Relaxed point defects in RuZn7Mg24O32 (Pm-3m)

Each is one defect in a periodic cell, named by the atoms that it adds and removes. Nearby atoms may have rearranged, and its site needn't be the most stable one. Unless it was free, the lattice is the bulk crystal's, which may come from another functional.

Mg in place of one O atom (Mg49O63Ru2Zn14, charge -1, atomic moments summing to 1.2 μB), loosely relaxed in r2SCAN:
128
Lattice="8.45 8.45 0 8.45 0 -8.45 0 8.45 -8.45" pbc="T T T"
Mg 8.422 6.373 -14.758
Mg 10.566 8.453 -14.755
Mg 8.466 10.53 -14.82
O 12.673 12.722 -14.758
Mg 14.789 12.705 -14.781
O 14.782 14.798 -14.778
O 8.433 8.448 -14.668
O 10.585 10.621 -14.731
Mg 12.653 10.69 -14.665
Mg 10.549 6.33 -12.652
Mg 6.341 6.352 -12.69
O 6.314 8.453 -12.661
Zn 8.432 8.459 -12.663
O 8.436 10.579 -12.662
Mg 10.538 10.566 -12.658
O 10.548 12.679 -12.675
Zn 12.656 12.677 -12.678
O 14.776 12.684 -12.669
Zn 16.879 12.684 -12.667
O 12.673 14.767 -12.719
O 8.43 6.326 -12.649
O 10.552 8.447 -12.646
Zn 12.663 8.456 -12.587
O 12.673 10.597 -12.632
Mg 14.788 10.572 -12.649
O 4.12 8.41 -10.702
Mg 12.716 14.655 -10.698
Mg 10.55 4.249 -10.57
O 8.431 4.251 -10.573
O 6.304 6.34 -10.56
Mg 8.423 6.346 -10.554
O 10.547 6.346 -10.556
Mg 12.676 6.344 -10.558
O 8.421 8.449 -10.602
Mg 10.547 8.446 -10.553
Mg 6.279 8.45 -10.554
O 12.67 8.453 -10.562
O 10.546 10.546 -10.561
O 6.311 10.558 -10.555
Mg 8.434 10.552 -10.573
O 14.782 10.574 -10.555
Mg 10.548 12.646 -10.575
O 12.674 12.635 -10.586
O 8.444 12.665 -10.577
O 10.614 14.748 -10.612
Mg 8.422 2.142 -10.529
Mg 6.341 4.212 -10.55
Mg 14.807 8.455 -10.523
Mg 12.676 10.56 -10.549
Mg 8.469 14.824 -10.528
Mg 3.044 7.719 -9.185
O 8.436 2.235 -8.453
O 10.555 4.255 -8.455
O 4.111 6.198 -8.492
Mg 6.28 6.347 -8.45
O 8.42 6.299 -8.453
Mg 10.546 6.348 -8.457
Ru 0.652 8.389 -8.51
Ru 8.461 8.45 -8.453
O 10.647 8.446 -8.459
O 14.73 8.452 -8.45
Mg 10.556 10.526 -8.454
Mg 6.374 10.64 -8.461
O 8.432 10.593 -8.451
Zn 8.384 12.62 -8.456
Mg 6.378 2.074 -8.444
Mg 10.564 2.147 -8.45
O 6.317 4.24 -8.448
Zn 8.432 4.236 -8.444
Zn 12.667 4.316 -8.449
O 12.672 6.339 -8.449
Mg 14.81 6.381 -8.447
O 6.343 8.46 -8.434
Zn 12.718 8.455 -8.447
O 12.675 10.571 -8.45
O 4.265 10.784 -8.431
O 10.523 12.549 -8.434
Zn 12.673 12.627 -8.448
O 6.327 12.692 -8.448
O 8.371 14.618 -8.419
Mg 10.336 14.45 -8.232
Zn 4.469 8.898 -8.006
Mg 6.375 0.008 -6.376
Mg 8.433 6.328 -6.352
O 10.545 6.342 -6.358
Mg 10.554 8.449 -6.378
Mg 4.24 2.106 -6.346
O 6.341 2.114 -6.338
O 4.222 4.208 -6.322
Mg 6.334 4.217 -6.342
O 8.437 4.239 -6.326
Mg 10.539 4.244 -6.339
Mg 4.2 6.326 -6.323
O 6.31 6.345 -6.343
Mg 12.676 6.354 -6.343
Mg 6.369 8.44 -6.263
O 8.428 8.451 -6.311
O 12.673 8.452 -6.332
O 6.318 10.571 -6.333
Mg 8.435 10.569 -6.335
O 10.552 10.552 -6.349
Mg 10.559 12.613 -6.276
O 8.44 12.66 -6.314
O 2.105 6.239 -6.247
O 4.259 8.47 -6.119
O 10.524 8.469 -4.354
Mg 10.548 6.327 -4.259
Zn 8.381 8.448 -4.286
Zn 12.671 8.454 -4.274
Mg 10.559 10.625 -4.287
O 4.221 2.13 -4.242
Mg 6.334 2.11 -4.234
O 2.105 4.232 -4.219
Zn 4.228 4.237 -4.215
O 6.331 4.227 -4.225
Zn 8.432 4.226 -4.229
O 4.222 6.323 -4.204
Mg 6.329 6.336 -4.206
O 8.443 6.326 -4.24
O 6.326 8.455 -4.21
O 8.439 10.589 -4.243
Mg 10.327 8.663 -2.453
O 8.368 8.484 -2.286
O 2.106 2.203 -2.214
Mg 4.2 2.128 -2.125
O 4.223 4.249 -2.128
Mg 6.329 4.247 -2.117
O 6.337 6.343 -2.109

Zn in place of one O atom (Mg48O63Ru2Zn15, charge +2), loosely relaxed in r2SCAN:
128
Lattice="8.45 8.45 0 8.45 0 -8.45 0 8.45 -8.45" pbc="T T T"
Mg 6.352 8.446 -14.794
O 8.444 8.448 -14.759
O 10.553 10.568 -14.782
Mg 12.659 10.592 -14.759
O 12.672 12.679 -14.786
Mg 14.78 12.678 -14.779
O 14.787 14.785 -14.782
Mg 16.875 14.775 -14.767
Mg 10.504 8.462 -14.611
O 8.438 6.339 -12.668
Mg 10.557 6.317 -12.658
O 6.315 8.448 -12.657
O 8.443 10.551 -12.674
Mg 10.559 10.571 -12.658
O 12.672 10.563 -12.671
Mg 14.78 10.571 -12.671
O 10.558 12.673 -12.678
Zn 12.67 12.688 -12.663
O 14.769 12.679 -12.671
Zn 16.877 12.674 -12.675
O 12.658 14.814 -12.659
Mg 14.771 14.785 -12.667
Zn 8.433 8.444 -12.649
O 10.567 8.443 -12.636
Zn 12.684 8.45 -12.64
O 8.438 4.232 -10.56
Mg 10.557 4.242 -10.582
Mg 8.456 6.339 -10.56
O 10.569 6.334 -10.566
Mg 6.378 8.447 -10.583
O 8.463 8.442 -10.602
Mg 10.579 8.441 -10.553
O 12.705 8.444 -10.553
Mg 8.459 10.545 -10.567
O 10.569 10.547 -10.57
Mg 12.684 10.553 -10.56
O 14.787 10.568 -10.564
Mg 16.876 10.583 -10.576
Mg 10.555 12.632 -10.594
O 8.446 12.66 -10.563
Mg 14.771 12.683 -10.565
O 10.527 14.787 -10.562
O 6.307 6.359 -10.539
O 6.323 10.539 -10.546
O 12.657 12.691 -10.535
Mg 12.629 14.803 -10.548
O 4.092 8.462 -10.432
Zn 2.515 8.199 -8.672
Mg 6.353 2.103 -8.453
O 8.445 2.138 -8.453
O 6.314 4.242 -8.452
Zn 8.434 4.249 -8.455
O 10.567 4.262 -8.457
Zn 12.684 4.259 -8.451
Mg 6.377 6.316 -8.452
O 8.461 6.297 -8.457
Mg 10.578 6.348 -8.459
O 12.704 6.347 -8.456
Ru 0.214 8.446 -8.456
O 6.45 8.435 -8.459
Ru 8.532 8.443 -8.457
O 10.664 8.441 -8.461
Zn 12.727 8.442 -8.457
O 14.915 8.441 -8.458
Mg 10.578 10.518 -8.458
O 12.709 10.535 -8.455
Mg 6.397 10.615 -8.453
O 8.461 10.586 -8.456
Zn 8.407 12.617 -8.457
O 10.568 12.555 -8.453
Zn 12.683 12.621 -8.45
O 6.332 12.669 -8.452
Mg 6.347 14.783 -8.453
Mg 10.507 2.281 -8.442
O 4.076 6.475 -8.438
O 4.197 10.551 -8.437
Mg 10.419 14.442 -8.4
O 8.422 14.728 -8.447
Zn 4.622 8.589 -8.325
O 4.215 4.228 -6.362
O 8.443 4.226 -6.35
Mg 8.458 6.333 -6.354
O 10.569 6.331 -6.352
O 6.321 6.352 -6.361
Mg 10.577 8.441 -6.38
O 12.707 8.444 -6.363
O 4.194 8.464 -6.354
O 6.332 10.547 -6.353
O 6.34 2.111 -6.338
Mg 8.437 2.121 -6.329
Mg 6.329 4.224 -6.339
Mg 10.559 4.242 -6.33
O 2.085 6.308 -6.333
Mg 4.195 6.338 -6.334
Mg 12.683 6.34 -6.346
Mg 6.393 8.446 -6.285
O 8.459 8.443 -6.313
Mg 12.687 10.549 -6.35
Mg 8.458 10.553 -6.346
O 10.57 10.55 -6.348
Mg 10.558 12.624 -6.304
O 8.446 12.663 -6.346
Mg 10.555 6.308 -4.266
Zn 8.411 8.442 -4.279
O 10.567 8.448 -4.337
Zn 12.684 8.45 -4.274
Mg 10.558 10.593 -4.273
O 4.216 2.09 -4.222
Mg 6.33 2.111 -4.225
O 2.109 4.221 -4.229
Zn 4.225 4.224 -4.227
O 6.324 4.218 -4.232
Zn 8.431 4.216 -4.234
O 4.218 6.341 -4.235
Mg 6.327 6.325 -4.229
O 8.445 6.336 -4.24
O 6.331 8.448 -4.23
O 8.445 10.554 -4.237
Mg 10.428 8.502 -2.442
O 8.425 8.454 -2.168
O 2.086 2.119 -2.141
Mg 4.196 2.118 -2.114
O 4.219 4.216 -2.111
Mg 6.328 4.221 -2.125
Mg 4.234 6.335 -2.115
O 6.341 6.329 -2.121
Mg 8.43 6.323 -2.128
Mg 6.349 8.446 -2.115

Zn in place of one O atom (Mg48O63Ru2Zn15, charge +1, atomic moments summing to 0.9 μB), loosely relaxed in r2SCAN:
128
Lattice="8.45 8.45 0 8.45 0 -8.45 0 8.45 -8.45" pbc="T T T"
O 10.554 10.567 -14.782
Mg 12.666 10.56 -14.789
O 12.671 12.673 -14.791
Mg 14.785 12.673 -14.786
O 14.788 14.783 -14.789
Mg 16.889 14.778 -14.787
O 8.431 8.447 -14.743
Mg 10.51 8.446 -14.543
O 8.45 6.334 -12.676
O 6.343 8.446 -12.683
Zn 8.423 8.445 -12.651
O 8.451 10.556 -12.675
O 12.671 10.559 -12.676
Mg 14.785 10.563 -12.676
O 10.559 12.67 -12.68
Zn 12.683 12.669 -12.68
O 14.786 12.671 -12.679
Zn 16.885 12.669 -12.681
O 12.67 14.781 -12.681
Mg 14.783 14.778 -12.68
O 10.555 8.445 -12.606
Zn 12.697 8.444 -12.645
Mg 10.562 10.58 -12.65
O 8.45 4.224 -10.565
O 6.336 6.339 -10.56
Mg 8.451 6.336 -10.563
O 10.562 6.337 -10.563
O 4.219 8.446 -10.607
Mg 6.362 8.445 -10.601
O 8.451 8.445 -10.6
O 12.683 8.446 -10.565
O 6.338 10.552 -10.558
Mg 8.453 10.555 -10.563
O 10.563 10.553 -10.563
Mg 12.68 10.556 -10.563
O 14.788 10.561 -10.567
Mg 16.889 10.564 -10.572
Mg 10.562 12.639 -10.592
O 8.45 12.667 -10.566
O 12.67 12.668 -10.569
Mg 14.783 12.67 -10.571
O 10.552 14.772 -10.577
Mg 12.664 14.784 -10.565
Mg 10.567 8.445 -10.547
O 8.432 2.158 -8.453
Mg 10.508 2.356 -8.454
O 6.343 4.215 -8.453
Zn 8.422 4.248 -8.455
O 10.556 4.293 -8.454
Zn 12.697 4.254 -8.454
O 4.218 6.288 -8.453
Mg 6.36 6.297 -8.453
O 8.448 6.299 -8.454
O 12.682 6.335 -8.453
Mg 10.565 6.353 -8.455
Ru 0.117 8.448 -8.455
Zn 2.346 8.441 -8.458
O 6.389 8.441 -8.454
Ru 8.492 8.446 -8.455
O 10.634 8.448 -8.455
Zn 12.703 8.446 -8.454
O 14.76 8.446 -8.453
Mg 10.568 10.537 -8.454
O 4.224 10.597 -8.453
Mg 6.368 10.594 -8.453
O 8.454 10.591 -8.454
O 12.684 10.558 -8.453
Mg 14.788 10.552 -8.453
Zn 8.426 12.642 -8.455
O 10.553 12.594 -8.455
Zn 12.695 12.637 -8.455
O 6.344 12.676 -8.453
Mg 10.509 14.529 -8.455
O 8.428 14.734 -8.454
Zn 4.519 8.457 -8.444
Mg 10.567 8.445 -6.364
O 6.338 2.111 -6.338
Mg 8.439 2.114 -6.335
O 4.22 4.219 -6.34
Mg 6.333 4.22 -6.336
O 8.45 4.224 -6.344
Mg 10.562 4.249 -6.32
O 2.103 6.323 -6.333
Mg 4.215 6.333 -6.341
O 6.337 6.34 -6.346
Mg 8.451 6.336 -6.345
O 10.562 6.337 -6.347
Mg 12.679 6.337 -6.344
O 4.223 8.446 -6.299
Mg 6.366 8.445 -6.303
O 8.451 8.446 -6.309
O 12.683 8.446 -6.342
Mg 14.788 8.447 -6.346
O 6.339 10.552 -6.348
Mg 8.453 10.555 -6.344
O 10.563 10.553 -6.346
Mg 12.68 10.556 -6.343
Mg 10.562 12.639 -6.318
O 8.45 12.668 -6.344
Mg 10.562 6.309 -4.261
Zn 8.425 8.444 -4.258
O 10.555 8.445 -4.305
Zn 12.695 8.444 -4.261
Mg 10.562 10.581 -4.259
O 4.22 2.108 -4.23
Mg 6.334 2.113 -4.229
O 2.108 4.22 -4.229
Zn 4.233 4.217 -4.231
O 6.336 4.221 -4.228
Zn 8.435 4.218 -4.231
Mg 2.112 6.31 -4.2
O 4.22 6.331 -4.226
Mg 6.334 6.328 -4.226
O 8.45 6.333 -4.232
O 6.344 8.446 -4.223
O 8.451 10.556 -4.232
Mg 10.508 8.446 -2.369
O 8.429 8.446 -2.167
O 2.103 2.117 -2.126
Mg 4.215 2.108 -2.116
Mg 2.112 4.249 -2.139
O 4.221 4.223 -2.118
Mg 6.334 4.223 -2.121
Mg 4.229 6.336 -2.113
O 6.337 6.333 -2.116
Mg 8.438 6.327 -2.122
Mg 6.337 8.447 -2.109
Mg 6.336 6.34 -0.003

Ru in place of one O atom (Mg48O63Ru3Zn14, charge +2), loosely relaxed in r2SCAN:
128
Lattice="8.45 8.45 0 8.45 0 -8.45 0 8.45 -8.45" pbc="T T T"
O 8.425 8.454 -14.83
Mg 12.653 10.574 -14.78
O 12.671 12.675 -14.799
Mg 14.777 12.676 -14.783
O 14.787 14.787 -14.788
Mg 16.888 14.76 -14.761
O 10.54 10.615 -14.735
Mg 10.536 8.463 -14.518
O 8.437 6.352 -12.672
O 6.34 8.45 -12.68
O 8.438 10.549 -12.673
O 12.671 10.553 -12.677
Mg 14.777 10.569 -12.676
O 10.55 12.674 -12.679
Zn 12.67 12.68 -12.678
O 14.779 12.675 -12.676
Zn 16.877 12.676 -12.678
O 12.668 14.801 -12.674
Mg 14.775 14.782 -12.676
Mg 10.556 6.307 -12.646
Zn 8.427 8.45 -12.638
O 10.55 8.45 -12.601
Zn 12.693 8.451 -12.634
Mg 10.557 10.594 -12.644
O 8.436 4.23 -10.551
Mg 10.557 4.254 -10.595
O 6.326 6.35 -10.552
Mg 8.451 6.343 -10.558
O 10.561 6.337 -10.563
Mg 12.674 6.34 -10.562
Mg 6.379 8.45 -10.602
O 8.457 8.449 -10.595
O 12.677 8.449 -10.567
Mg 14.763 8.448 -10.553
O 6.33 10.551 -10.554
Mg 8.452 10.555 -10.559
O 10.561 10.56 -10.564
Mg 12.675 10.559 -10.561
O 14.787 10.563 -10.564
Mg 16.887 10.592 -10.593
Mg 10.556 12.639 -10.6
O 8.438 12.668 -10.552
O 12.669 12.678 -10.551
Mg 14.775 12.676 -10.57
O 10.535 14.729 -10.62
Mg 12.645 14.785 -10.568
Mg 10.571 8.449 -10.542
O 4.191 8.454 -10.507
O 8.426 2.068 -8.451
Mg 10.547 2.368 -8.451
O 6.338 4.223 -8.452
Zn 8.428 4.263 -8.453
O 10.549 4.292 -8.453
Zn 12.694 4.266 -8.453
Mg 6.375 6.303 -8.452
O 8.455 6.306 -8.453
O 12.676 6.332 -8.452
Mg 14.764 6.346 -8.452
O 4.177 6.407 -8.452
Mg 10.57 6.358 -8.452
Ru 2.286 8.406 -8.457
O 6.456 8.447 -8.452
Ru 8.521 8.448 -8.453
Zn 12.704 8.448 -8.452
O 14.747 8.444 -8.452
Ru 0.224 8.451 -8.454
O 10.654 8.451 -8.454
O 4.208 10.524 -8.451
Mg 10.571 10.534 -8.452
Mg 14.763 10.548 -8.452
Mg 6.383 10.605 -8.452
O 8.458 10.591 -8.452
O 12.679 10.563 -8.452
Zn 8.426 12.633 -8.453
O 10.551 12.585 -8.453
Zn 12.691 12.63 -8.453
O 6.342 12.68 -8.452
Mg 10.523 14.491 -8.452
O 8.424 14.82 -8.453
Zn 4.616 8.479 -8.449
O 4.219 4.228 -6.355
O 8.436 4.23 -6.355
O 6.326 6.35 -6.353
Mg 10.57 8.449 -6.365
Mg 14.763 8.449 -6.351
O 4.195 8.455 -6.393
O 8.438 12.669 -6.354
O 6.337 2.113 -6.339
Mg 8.438 2.142 -6.311
Mg 6.325 4.226 -6.335
Mg 10.556 4.255 -6.311
O 2.086 6.28 -6.286
Mg 4.196 6.335 -6.336
Mg 8.45 6.343 -6.347
O 10.56 6.337 -6.341
Mg 12.674 6.34 -6.342
Mg 6.379 8.45 -6.301
O 8.457 8.45 -6.31
O 12.677 8.45 -6.336
O 6.331 10.552 -6.35
Mg 8.452 10.556 -6.345
O 10.561 10.56 -6.34
Mg 12.675 10.558 -6.343
Mg 10.556 12.639 -6.306
Mg 10.555 6.306 -4.259
Zn 8.427 8.45 -4.268
O 10.55 8.45 -4.307
Zn 12.692 8.451 -4.269
Mg 10.557 10.595 -4.261
O 4.221 2.103 -4.227
Mg 6.327 2.118 -4.227
O 2.1 4.225 -4.227
Zn 4.22 4.228 -4.232
O 6.329 4.225 -4.229
Zn 8.427 4.226 -4.23
Mg 6.325 6.332 -4.228
O 4.219 6.35 -4.231
O 8.436 6.352 -4.234
O 6.34 8.45 -4.224
O 8.438 10.549 -4.232
Mg 10.534 8.463 -2.393
O 2.089 2.164 -2.17
Mg 4.203 2.123 -2.124
O 4.221 4.224 -2.108
Mg 6.327 4.225 -2.122
O 6.336 6.336 -2.116
Mg 8.438 6.309 -2.144
O 8.424 8.452 -2.078

Ru in place of one O atom (Mg48O63Ru3Zn14, charge +4), loosely relaxed in r2SCAN:
128
Lattice="8.45 8.45 0 8.45 0 -8.45 0 8.45 -8.45" pbc="T T T"
Ru 8.484 8.486 -16.86
Ru 10.169 10.168 -15.144
O 8.643 8.642 -14.826
O 12.661 12.662 -14.79
O 14.814 14.814 -14.793
Mg 6.341 6.341 -12.676
O 8.464 6.363 -12.704
O 6.364 8.464 -12.704
Zn 8.453 8.453 -12.651
O 10.57 8.456 -12.683
O 8.457 10.57 -12.685
O 12.675 10.556 -12.676
O 10.556 12.674 -12.677
Zn 12.693 12.694 -12.658
O 14.796 12.675 -12.679
O 12.675 14.796 -12.679
Mg 10.596 10.595 -12.506
Mg 6.338 4.229 -10.563
Mg 4.228 6.338 -10.563
O 6.341 6.342 -10.563
Mg 8.439 6.331 -10.573
O 10.557 6.335 -10.566
Mg 6.33 8.439 -10.573
Mg 10.575 8.437 -10.551
O 12.68 8.448 -10.55
O 8.452 8.452 -10.571
O 6.334 10.557 -10.566
Mg 8.436 10.575 -10.551
O 8.448 12.68 -10.551
O 12.673 12.674 -10.558
O 8.46 4.207 -10.549
O 4.206 8.461 -10.547
O 10.555 10.556 -10.538
Mg 12.685 10.562 -10.545
O 14.809 10.559 -10.543
Mg 10.562 12.686 -10.545
O 10.559 14.81 -10.542
Zn 8.442 4.252 -8.457
Mg 6.332 6.332 -8.464
O 8.448 6.326 -8.454
Mg 10.568 6.35 -8.466
Zn 4.25 8.443 -8.455
O 6.327 8.449 -8.452
Ru 8.443 8.443 -8.464
O 10.551 8.444 -8.459
Zn 12.653 8.442 -8.457
O 12.654 10.54 -8.462
Mg 6.348 10.569 -8.465
O 8.443 10.553 -8.459
Mg 10.556 10.557 -8.458
Mg 14.71 10.564 -8.469
Zn 8.441 12.654 -8.458
O 10.54 12.655 -8.462
Zn 12.656 12.656 -8.466
Mg 10.563 14.711 -8.469
O 6.352 4.206 -8.441
O 10.561 4.214 -8.444
O 12.677 6.346 -8.449
O 4.205 6.353 -8.441
O 14.817 8.46 -8.438
O 4.209 10.563 -8.441
O 6.345 12.678 -8.449
O 8.459 14.816 -8.438
O 8.582 2.088 -8.324
O 2.086 8.589 -8.317
O 4.208 4.208 -6.356
O 8.442 8.443 -6.361
O 12.653 8.439 -6.359
O 10.543 10.54 -6.354
O 8.438 12.652 -6.36
O 6.192 2.105 -6.348
O 8.435 4.242 -6.336
Mg 6.254 4.281 -6.344
Mg 10.574 4.386 -6.306
O 2.104 6.187 -6.349
Mg 4.28 6.255 -6.344
O 6.334 6.336 -6.342
Mg 8.431 6.352 -6.331
O 10.551 6.358 -6.347
Mg 12.68 6.352 -6.339
O 4.241 8.436 -6.334
Mg 6.351 8.432 -6.33
Mg 10.558 8.439 -6.344
Mg 14.701 8.439 -6.341
Mg 4.39 10.575 -6.304
O 6.361 10.552 -6.347
Mg 8.441 10.558 -6.345
Mg 12.622 10.553 -6.349
Mg 10.553 12.618 -6.349
Mg 6.352 12.68 -6.339
Mg 8.438 14.7 -6.341
Mg 8.025 2.305 -6.183
Mg 2.306 8.017 -6.177
Mg 10.551 10.552 -4.274
O 4.209 2.093 -4.241
Mg 6.259 2.108 -4.177
O 2.093 4.209 -4.241
Zn 4.211 4.21 -4.237
O 6.332 4.212 -4.238
Zn 8.44 4.271 -4.185
Mg 2.109 6.259 -4.177
O 4.212 6.331 -4.238
Mg 6.337 6.336 -4.211
O 8.449 6.354 -4.22
Mg 10.561 6.356 -4.217
Zn 4.272 8.439 -4.183
O 6.354 8.449 -4.22
Zn 8.444 8.444 -4.246
O 10.538 8.439 -4.245
Zn 12.655 8.437 -4.244
O 8.438 10.538 -4.246
Mg 6.356 10.562 -4.217
Zn 8.437 12.655 -4.245
O 2.104 2.105 -2.255
Mg 4.272 2.107 -2.189
Mg 2.107 4.274 -2.19
Mg 10.564 8.434 -2.188
Mg 8.432 10.565 -2.189
O 4.21 4.211 -2.115
Mg 6.334 4.237 -2.113
Mg 4.237 6.334 -2.112
O 6.342 6.342 -2.107
Mg 8.446 6.338 -2.11
Mg 6.338 8.445 -2.11
O 8.459 8.459 -2.072
Mg 2.259 2.265 -0.415
Zn 4.258 4.259 -0.005
Mg 6.337 6.338 -0.004

Ru in place of one O atom (Mg48O63Ru3Zn14, charge -2), loosely relaxed in r2SCAN:
128
Lattice="8.45 8.45 0 8.45 0 -8.45 0 8.45 -8.45" pbc="T T T"
Mg 10.612 10.613 -16.878
Mg 8.474 10.568 -14.782
Mg 12.678 10.593 -14.756
Mg 10.566 12.681 -14.779
O 12.686 12.702 -14.762
Mg 14.796 12.685 -14.785
Mg 12.684 14.779 -14.796
O 14.79 14.788 -14.789
Mg 10.614 8.479 -14.734
O 10.579 10.642 -14.708
O 8.417 8.457 -14.649
Zn 8.445 4.229 -12.674
O 8.446 6.327 -12.662
O 6.364 8.449 -12.699
Zn 8.445 8.449 -12.655
O 10.549 8.44 -12.654
O 8.448 10.576 -12.66
Mg 10.566 10.571 -12.668
Mg 14.795 10.564 -12.664
Zn 8.457 12.689 -12.661
O 10.56 12.667 -12.684
Zn 12.684 12.687 -12.663
O 14.798 12.677 -12.673
Mg 10.567 14.754 -12.705
O 12.68 14.765 -12.712
Mg 14.787 14.787 -12.68
Zn 12.696 8.444 -12.617
O 12.687 10.589 -12.647
O 4.268 8.448 -10.785
O 10.587 14.693 -10.654
O 8.446 4.239 -10.575
O 6.337 6.337 -10.563
Mg 8.434 6.332 -10.568
O 10.555 6.339 -10.561
Mg 6.307 8.446 -10.583
O 8.436 8.444 -10.598
Mg 10.549 8.438 -10.579
O 12.656 8.442 -10.584
Mg 4.217 10.548 -10.552
O 10.556 10.535 -10.569
O 6.344 10.56 -10.565
Mg 8.44 10.558 -10.571
Mg 12.685 10.554 -10.571
O 14.789 10.561 -10.562
Mg 10.568 12.643 -10.596
O 12.681 12.637 -10.585
Mg 6.352 12.686 -10.564
O 8.457 12.654 -10.571
Mg 14.786 12.671 -10.563
Mg 4.189 6.367 -10.532
Mg 8.521 14.843 -10.506
Ru 2.096 8.188 -8.698
O 6.365 4.202 -8.451
Zn 8.445 4.246 -8.451
O 10.549 4.246 -8.459
Zn 12.696 4.281 -8.454
O 4.265 6.11 -8.452
Mg 6.304 6.316 -8.453
O 8.433 6.301 -8.456
Mg 10.548 6.322 -8.461
O 12.655 6.317 -8.457
Ru 8.433 8.443 -8.455
O 10.595 8.433 -8.469
Zn 12.641 8.431 -8.468
O 14.594 8.424 -8.477
Mg 10.549 10.518 -8.462
O 12.667 10.55 -8.457
Mg 14.797 10.535 -8.455
Mg 6.349 10.601 -8.451
O 8.436 10.583 -8.454
Zn 8.426 12.646 -8.453
Zn 12.722 12.586 -8.458
O 6.361 12.695 -8.45
Mg 6.375 14.808 -8.451
O 8.409 2.252 -8.444
O 6.287 8.451 -8.444
O 4.319 10.763 -8.434
O 10.547 12.515 -8.444
O 8.437 14.651 -8.425
Ru 8.406 0.143 -8.309
Zn 4.303 8.616 -8.292
Mg 10.605 14.413 -8.302
O 10.554 6.332 -6.364
Mg 4.213 6.353 -6.357
Mg 10.547 8.437 -6.379
Mg 14.799 8.445 -6.365
O 10.557 10.539 -6.359
O 6.336 2.11 -6.34
O 4.235 4.185 -6.318
Mg 6.341 4.219 -6.338
O 8.447 4.241 -6.323
O 6.343 6.335 -6.338
Mg 8.438 6.33 -6.341
Mg 0.029 6.354 -6.349
Mg 6.345 8.448 -6.296
O 8.432 8.445 -6.316
O 12.667 8.442 -6.349
O 6.349 10.567 -6.332
Mg 8.435 10.559 -6.339
Mg 12.69 10.553 -6.345
O 8.45 12.646 -6.32
Mg 10.567 12.609 -6.283
O 2.124 6.197 -6.241
O 4.316 8.469 -6.132
O 10.545 8.455 -4.379
O 4.235 2.131 -4.262
Zn 12.723 8.441 -4.311
O 8.45 10.577 -4.251
Mg 10.566 10.615 -4.288
Mg 6.342 2.111 -4.231
O 2.112 4.223 -4.225
Zn 4.247 4.225 -4.227
O 6.356 4.225 -4.225
Mg 2.118 6.314 -4.218
O 4.239 6.312 -4.204
Mg 6.35 6.335 -4.213
O 8.456 6.332 -4.243
O 6.363 8.449 -4.202
Zn 8.423 8.448 -4.247
Mg 10.606 8.601 -2.479
O 2.124 2.21 -2.249
O 8.432 8.479 -2.238
Mg 0.026 2.104 -2.098
Mg 2.118 4.233 -2.135
O 4.24 4.245 -2.138
Mg 4.241 6.33 -2.118
O 6.354 6.339 -2.109
Mg 6.372 8.448 -2.092
